Relaxed structures: TaNb2Ru5

Films of TaNb2Ru5 with (100) faces were cut to different thicknesses. Each has the bulk's composition, and bare surfaces. Indices refer to the conventional cell of the ordered crystal (Pbam). The in-plane lattice was held at the bulk's, and all atoms relaxed.

The (100) surface of TaNb2Ru5 (Pbam), 5.4 Å film, relaxed in r2SCAN:
16
Lattice="10.4867 0 0 0 4.2966 0 0 0 17.6306" pbc="T T F"
Ru 3.984 2.148 6.682
Nb 1.438 2.148 6.903
Ru 7.863 0 7.062
Ta 5.275 0 7.366
Ru 0.015 0 7.739
Ru 2.621 0 7.98
Ru 6.467 2.148 8.304
Nb 9.04 2.148 8.312
Ru 1.224 2.148 9.326
Nb 3.797 2.148 9.318
Ru 7.864 0 9.65
Ru 5.258 0 9.892
Ta 0.032 0 10.265
Ru 2.619 0 10.569
Nb 6.681 2.148 10.727
Ru 9.228 2.148 10.949

The (100) surface of TaNb2Ru5 (Pbam), 5.4 Å film, relaxed in PBEsol:
16
Lattice="10.4615 0 0 0 4.2341 0 0 0 17.6306" pbc="T T F"
Ru 3.99 2.117 6.702
Nb 1.43 2.117 6.856
Ru 7.846 0 7.088
Ta 5.238 0 7.406
Ru 0.023 0 7.682
Ru 2.61 0 7.973
Ru 6.456 2.117 8.345
Nb 9.023 2.117 8.281
Ru 1.225 2.117 9.285
Nb 3.792 2.117 9.349
Ru 7.841 0 9.657
Ru 5.254 0 9.948
Ta 0.007 0 10.225
Ru 2.615 0 10.543
Nb 6.66 2.117 10.774
Ru 9.221 2.117 10.929

The (100) surface of TaNb2Ru5 (Pbam), 8.1 Å film, relaxed in r2SCAN:
24
Lattice="10.4867 0 0 0 4.2966 0 0 0 20.332" pbc="T T F"
Ru 4.083 2.148 6.671
Nb 1.478 2.148 6.87
Ru 7.789 0 6.968
Ta 5.302 0 7.462
Ru 0.074 0 7.592
Ru 2.714 0 8.101
Nb 9.003 2.148 8.133
Ru 6.437 2.148 8.427
Ru 1.186 2.148 9.277
Nb 3.78 2.148 9.284
Ru 7.957 0 9.519
Ta 0 0 10.166
Ru 5.243 0 10.166
Ru 2.529 0 10.813
Nb 6.707 2.148 11.048
Ru 9.3 2.148 11.055
Ru 4.049 2.148 11.905
Ru 7.773 0 12.231
Nb 1.483 2.148 12.199
Ru 10.413 0 12.74
Ta 5.185 0 12.87
Ru 2.697 0 13.364
Nb 9.009 2.148 13.463
Ru 6.404 2.148 13.661

The (100) surface of TaNb2Ru5 (Pbam), 8.1 Å film, relaxed in PBEsol:
24
Lattice="10.4615 0 0 0 4.2341 0 0 0 20.332" pbc="T T F"
Ru 4.084 2.117 6.669
Nb 1.483 2.117 6.849
Ru 7.82 0 7.029
Ta 5.292 0 7.459
Ru 0.078 0 7.576
Ru 2.699 0 8.051
Nb 8.991 2.117 8.166
Ru 6.427 2.117 8.442
Ru 1.184 2.117 9.259
Nb 3.773 2.117 9.278
Ru 7.896 0 9.578
Ta 0 0 10.166
Ru 5.231 0 10.166
Ru 2.566 0 10.754
Nb 6.689 2.117 11.054
Ru 9.278 2.117 11.073
Ru 4.035 2.117 11.89
Nb 1.471 2.117 12.166
Ru 7.763 0 12.281
Ru 10.384 0 12.756
Ta 5.17 0 12.873
Ru 2.642 0 13.303
Nb 8.979 2.117 13.483
Ru 6.377 2.117 13.663

The (100) surface of TaNb2Ru5 (Pbam), 10.8 Å film, relaxed in r2SCAN:
32
Lattice="10.4867 0 0 0 4.2966 0 0 0 23.0335" pbc="T T F"
Ru 4.084 2.148 6.654
Ru 7.759 0 6.947
Nb 1.474 2.148 6.873
Ta 5.274 0 7.453
Ru 0.06 0 7.611
Ru 2.705 0 8.106
Nb 8.999 2.148 8.139
Ru 6.435 2.148 8.407
Ru 1.168 2.148 9.266
Nb 3.769 2.148 9.288
Ru 7.96 0 9.499
Ru 5.231 0 10.139
Ta 10.441 0 10.176
Ru 2.476 0 10.821
Nb 6.728 2.148 10.963
Ru 9.33 2.148 11.101
Ru 4.086 2.148 11.933
Nb 1.485 2.148 12.07
Ru 7.72 0 12.213
Ta 5.198 0 12.857
Ru 10.474 0 12.894
Ru 2.717 0 13.534
Nb 9.012 2.148 13.746
Ru 6.412 2.148 13.768
Ru 1.192 2.148 14.626
Ru 7.949 0 14.928
Nb 3.756 2.148 14.895
Ru 5.304 0 15.423
Ta 0.03 0 15.581
Ru 2.516 0 16.087
Nb 6.717 2.148 16.16
Ru 9.327 2.148 16.38

The (100) surface of TaNb2Ru5 (Pbam), 10.8 Å film, relaxed in PBEsol:
32
Lattice="10.4615 0 0 0 4.2341 0 0 0 23.0335" pbc="T T F"
Ru 4.086 2.117 6.659
Nb 1.485 2.117 6.847
Ru 7.791 0 7.015
Ta 5.265 0 7.464
Ru 0.067 0 7.58
Ru 2.691 0 8.054
Nb 8.978 2.117 8.161
Ru 6.421 2.117 8.434
Ru 1.161 2.117 9.242
Nb 3.754 2.117 9.293
Ru 7.888 0 9.567
Ru 5.209 0 10.145
Ta 10.403 0 10.151
Ru 2.493 0 10.758
Nb 6.702 2.117 10.998
Ru 9.299 2.117 11.111
Ru 4.068 2.117 11.922
Nb 1.471 2.117 12.035
Ru 7.723 0 12.275
Ta 5.172 0 12.883
Ru 10.44 0 12.888
Ru 2.657 0 13.467
Nb 8.985 2.117 13.741
Ru 6.392 2.117 13.791
Ru 1.19 2.117 14.599
Nb 3.747 2.117 14.872
Ru 7.921 0 14.979
Ru 5.298 0 15.453
Ta 0.034 0 15.569
Ru 2.561 0 16.019
Nb 6.715 2.117 16.187
Ru 9.317 2.117 16.374

The (100) surface of TaNb2Ru5 (Pbam), 13.5 Å film, relaxed in r2SCAN:
40
Lattice="10.4867 0 0 0 4.2966 0 0 0 25.735" pbc="T T F"
Ru 4.095 2.148 6.664
Ru 7.757 0 6.941
Nb 1.48 2.148 6.868
Ta 5.283 0 7.465
Ru 0.066 0 7.605
Ru 2.708 0 8.104
Nb 9.01 2.148 8.124
Ru 6.444 2.148 8.412
Ru 1.177 2.148 9.263
Nb 3.78 2.148 9.292
Ru 7.973 0 9.487
Ru 5.25 0 10.165
Ta 10.452 0 10.173
Ru 2.495 0 10.808
Nb 6.741 2.148 10.98
Ru 9.335 2.148 11.095
Ru 4.109 2.148 11.919
Nb 1.502 2.148 12.06
Ru 7.728 0 12.206
Ru 0 0 12.867
Ta 5.243 0 12.867
Ru 2.758 0 13.529
Nb 8.985 2.148 13.675
Ru 6.378 2.148 13.816
Ru 1.152 2.148 14.64
Nb 3.746 2.148 14.755
Ru 7.992 0 14.927
Ta 0.035 0 15.562
Ru 5.237 0 15.57
Ru 2.514 0 16.248
Nb 6.707 2.148 16.443
Ru 9.31 2.148 16.472
Ru 4.043 2.148 17.323
Ru 7.779 0 17.631
Nb 1.477 2.148 17.611
Ru 10.421 0 18.13
Ta 5.204 0 18.27
Ru 2.729 0 18.794
Nb 9.007 2.148 18.867
Ru 6.392 2.148 19.07

The (100) surface of TaNb2Ru5 (Pbam), 13.5 Å film, relaxed in PBEsol:
40
Lattice="10.4615 0 0 0 4.2341 0 0 0 25.735" pbc="T T F"
Ru 4.101 2.117 6.666
Nb 1.496 2.117 6.846
Ru 7.806 0 7.018
Ta 5.284 0 7.468
Ru 0.082 0 7.578
Ru 2.702 0 8.053
Nb 8.997 2.117 8.157
Ru 6.437 2.117 8.437
Ru 1.177 2.117 9.245
Nb 3.773 2.117 9.292
Ru 7.9 0 9.566
Ru 5.231 0 10.156
Ta 10.42 0 10.157
Ru 2.518 0 10.745
Nb 6.729 2.117 11.011
Ru 9.314 2.117 11.114
Ru 4.095 2.117 11.903
Nb 1.493 2.117 12.038
Ru 7.747 0 12.279
Ru 0 0 12.867
Ta 5.231 0 12.867
Ru 2.714 0 13.456
Nb 8.968 2.117 13.697
Ru 6.367 2.117 13.831
Ru 1.148 2.117 14.621
Nb 3.733 2.117 14.724
Ru 7.943 0 14.99
Ta 0.041 0 15.578
Ru 5.231 0 15.578
Ru 2.561 0 16.169
Nb 6.689 2.117 16.443
Ru 9.284 2.117 16.49
Ru 4.025 2.117 17.298
Nb 1.464 2.117 17.578
Ru 7.76 0 17.682
Ru 10.38 0 18.157
Ta 5.178 0 18.267
Ru 2.655 0 18.717
Nb 8.965 2.117 18.889
Ru 6.36 2.117 19.069
